Relaxed structures: P21/m ZrS3(001) on Fd-3m Ge(111)

4 cells of ZrS3(001) on 5 of Ge(111), with [010] along [1-21]; the film is strained by −2.8% and −4.7% in the plane and +2.8% along its normal. The learned potential PET-MAD placed the film on the substrate, for up to three pairs of terminations. DFT then relaxed up to 6 Å on each side of the interface, with the rest of the substrate held and the rest of the film rigid, and the same atoms of each slab alone.

The interface (70 Ge, 5 H, 72 S and 24 Zr atoms), relaxed in r2SCAN+rVV10:
171
Lattice="0 6.9296 0 -10.002 -3.4648 0 0 0 64" pbc="T T F"
H -7.991 -2.309 7.65
H -9.992 1.156 7.65
H -5.991 1.156 7.65
H -1.99 1.156 7.65
H -3.99 4.621 7.65
Ge -7.993 -2.308 9.192
Ge -9.993 1.157 9.192
Ge -5.992 1.157 9.192
Ge -1.992 1.157 9.192
Ge -3.992 4.622 9.192
Ge -9.994 -1.153 9.971
Ge -5.993 -1.153 9.971
Ge -7.994 2.312 9.971
Ge -3.993 2.312 9.971
Ge -1.992 5.776 9.971
Ge -9.995 -1.154 12.416
Ge -5.994 -1.154 12.416
Ge -7.994 2.31 12.416
Ge -3.993 2.311 12.416
Ge -1.993 5.775 12.416
Ge -7.995 0 13.238
Ge -3.994 0 13.238
Ge -9.995 3.465 13.238
Ge -5.994 3.465 13.238
Ge -1.993 3.465 13.238
Ge -8.002 0 15.687
Ge -4.001 0 15.687
Ge 0 0 15.687
Ge -6.001 3.465 15.687
Ge -2 3.465 15.687
Ge -8.002 -2.31 16.504
Ge -6.001 1.155 16.504
Ge -2 1.155 16.504
Ge -4.001 4.62 16.504
Ge 0 4.62 16.504
Ge -8.002 -2.31 18.954
Ge -6.001 1.155 18.954
Ge -2 1.155 18.954
Ge -4.001 4.62 18.954
Ge 0 4.62 18.954
Ge -6.001 -1.155 19.77
Ge -8.002 2.31 19.77
Ge -4.001 2.31 19.77
Ge 0 2.31 19.77
Ge -2 5.775 19.77
Ge -6.001 -1.155 22.22
Ge -8.002 2.31 22.22
Ge -4.001 2.31 22.22
Ge 0 2.31 22.22
Ge -2 5.775 22.22
Ge -8.002 0 23.037
Ge -4.001 0 23.037
Ge 0 0 23.037
Ge -6.001 3.465 23.037
Ge -2 3.465 23.037
Ge -7.981 -0.009 25.491
Ge -4.021 -0.005 25.49
Ge -9.987 3.465 25.488
Ge -6 3.467 25.51
Ge -2.005 3.468 25.485
Ge -9.984 1.142 26.267
Ge -2.009 1.145 26.253
Ge -3.996 4.626 26.34
Ge -7.994 -2.304 26.354
Ge -6 1.165 26.359
Ge -9.979 1.173 28.699
Ge -1.966 1.182 28.681
Ge -8.044 -2.261 28.84
Ge -5.983 1.211 28.849
Ge -3.967 4.671 28.817
Ge -3.916 2.344 29.542
Ge -1.914 5.832 29.528
Ge -6.004 -1.118 29.584
Ge -8.029 2.348 29.574
Ge -0.07 2.379 29.623
S -1.158 2.467 31.721
S -1.117 5.938 31.69
S -8.449 2.47 31.828
S -8.388 -0.958 31.933
S -5.88 -0.982 31.919
S -3.676 -0.969 31.876
S -5.948 2.502 31.925
S -3.74 2.469 31.876
Zr -2.304 0.745 33.31
Zr -2.301 4.223 33.31
Zr -7.218 0.755 33.383
Zr -7.232 4.231 33.379
S -9.781 -2.725 34.302
S -9.782 0.759 34.307
S -4.761 0.75 34.345
S -4.761 4.216 34.342
S -7.264 -0.977 35.315
S -7.278 2.489 35.306
S -2.27 2.483 35.255
S -2.269 5.944 35.259
Zr -9.774 -0.982 36.24
Zr -4.773 -0.982 36.24
Zr -9.774 2.483 36.24
Zr -4.773 2.483 36.24
S -8.741 -2.721 37.859
S -8.741 0.744 37.859
S -3.74 0.744 37.859
S -5.807 0.762 37.862
S -0.806 0.762 37.862
S -5.807 4.227 37.862
S -3.74 4.209 37.859
S -0.806 4.227 37.862
S -9.449 -0.978 40.979
S -7.383 -0.991 40.965
S -4.448 -0.978 40.979
S -9.449 2.487 40.979
S -7.383 2.474 40.965
S -4.448 2.487 40.979
S -2.382 2.474 40.965
S -2.382 5.939 40.965
Zr -8.411 -2.717 42.594
Zr -8.411 0.748 42.594
Zr -3.41 0.748 42.594
Zr -3.41 4.213 42.594
S -5.911 0.75 43.511
S -0.91 0.75 43.511
S -5.911 4.215 43.511
S -0.91 4.215 43.511
S -8.409 -0.984 44.513
S -3.408 -0.984 44.513
S -8.409 2.481 44.513
S -3.408 2.481 44.513
Zr -5.907 -0.982 45.431
Zr -5.907 2.483 45.431
Zr -0.906 2.483 45.431
Zr -0.906 5.947 45.431
S -9.874 -2.721 47.051
S -9.874 0.744 47.051
S -4.873 0.744 47.051
S -6.941 0.762 47.053
S -1.939 0.762 47.053
S -6.941 4.227 47.053
S -4.873 4.209 47.051
S -1.939 4.227 47.053
S -8.517 -0.991 50.157
S -5.581 -0.978 50.171
S -3.516 -0.991 50.157
S -8.517 2.474 50.157
S -5.581 2.487 50.171
S -3.516 2.474 50.157
S -0.58 2.487 50.171
S -0.58 5.952 50.171
Zr -9.545 -2.717 51.786
Zr -9.545 0.748 51.786
Zr -4.544 0.748 51.786
Zr -4.544 4.213 51.786
S -7.043 0.747 52.707
S -2.042 0.747 52.707
S -7.043 4.212 52.707
S -2.042 4.212 52.707
S -9.544 -0.985 53.696
S -4.543 -0.985 53.696
S -9.544 2.48 53.696
S -4.543 2.48 53.696
Zr -7.042 -0.985 54.623
Zr -7.042 2.48 54.623
Zr -2.041 2.48 54.623
Zr -2.041 5.945 54.623
S -8.082 -2.712 56.24
S -8.082 0.753 56.24
S -3.082 0.753 56.24
S -3.082 4.217 56.24
S -6.015 0.742 56.251
S -1.014 0.742 56.251
S -6.015 4.206 56.251
S -1.014 4.207 56.251

The strained slab of P21/m ZrS3(001) alone (72 S and 24 Zr atoms), relaxed in r2SCAN+rVV10:
96
Lattice="0 6.9296 0 -10.002 -3.4648 0 0 0 38.4" pbc="T T F"
S -8.311 -0.962 6.968
S -6.239 -0.965 6.961
S -3.31 -0.962 6.968
S -8.311 2.503 6.968
S -6.239 2.5 6.961
S -3.31 2.503 6.968
S -1.238 2.5 6.961
S -1.238 5.965 6.961
Zr -7.272 0.769 8.582
Zr -2.271 0.769 8.582
Zr -7.272 4.234 8.582
Zr -2.271 4.234 8.582
S -9.773 -2.696 9.506
S -9.773 0.769 9.506
S -4.772 0.769 9.506
S -4.772 4.234 9.506
S -7.271 -0.964 10.505
S -7.271 2.501 10.505
S -2.271 2.501 10.506
S -2.271 5.966 10.506
Zr -9.772 -0.964 11.428
Zr -4.771 -0.964 11.428
Zr -9.772 2.501 11.428
Zr -4.771 2.501 11.428
S -8.739 -2.703 13.048
S -8.739 0.762 13.048
S -5.805 0.78 13.05
S -3.738 0.762 13.048
S -0.804 0.78 13.05
S -5.805 4.245 13.05
S -3.738 4.227 13.048
S -0.804 4.245 13.05
S -9.447 -0.96 16.167
S -7.381 -0.972 16.153
S -4.446 -0.96 16.167
S -9.447 2.505 16.167
S -7.381 2.492 16.153
S -4.446 2.505 16.167
S -2.38 2.492 16.153
S -2.38 5.957 16.153
Zr -8.409 -2.699 17.782
Zr -8.409 0.766 17.782
Zr -3.408 0.766 17.782
Zr -3.408 4.231 17.782
S -5.908 0.769 18.7
S -0.907 0.769 18.7
S -5.908 4.233 18.7
S -0.907 4.233 18.7
S -8.407 -0.966 19.701
S -3.406 -0.966 19.701
S -8.407 2.499 19.701
S -3.406 2.499 19.701
Zr -5.905 -0.964 20.62
Zr -5.905 2.501 20.62
Zr -0.903 2.501 20.62
Zr -0.903 5.966 20.62
S -9.872 -2.703 22.24
S -9.872 0.762 22.24
S -6.938 0.78 22.242
S -4.871 0.762 22.24
S -1.937 0.78 22.242
S -6.938 4.245 22.242
S -4.871 4.227 22.24
S -1.937 4.245 22.242
S -8.515 -0.972 25.345
S -3.514 -0.972 25.345
S -8.515 2.492 25.345
S -3.514 2.492 25.345
S -5.579 -0.96 25.359
S -5.579 2.505 25.359
S -0.578 2.505 25.359
S -0.578 5.97 25.359
Zr -9.543 -2.699 26.974
Zr -9.543 0.766 26.974
Zr -4.542 0.766 26.974
Zr -4.542 4.231 26.974
S -7.041 0.765 27.896
S -2.04 0.765 27.896
S -7.041 4.23 27.896
S -2.04 4.23 27.896
S -9.542 -0.967 28.884
S -4.541 -0.967 28.884
S -9.542 2.498 28.884
S -4.541 2.498 28.884
Zr -7.04 -0.966 29.811
Zr -7.04 2.498 29.811
Zr -2.039 2.498 29.811
Zr -2.039 5.963 29.811
S -8.08 -2.694 31.429
S -8.08 0.771 31.429
S -6.013 0.76 31.439
S -3.079 0.771 31.429
S -1.012 0.76 31.439
S -6.013 4.225 31.439
S -3.079 4.236 31.429
S -1.012 4.225 31.439
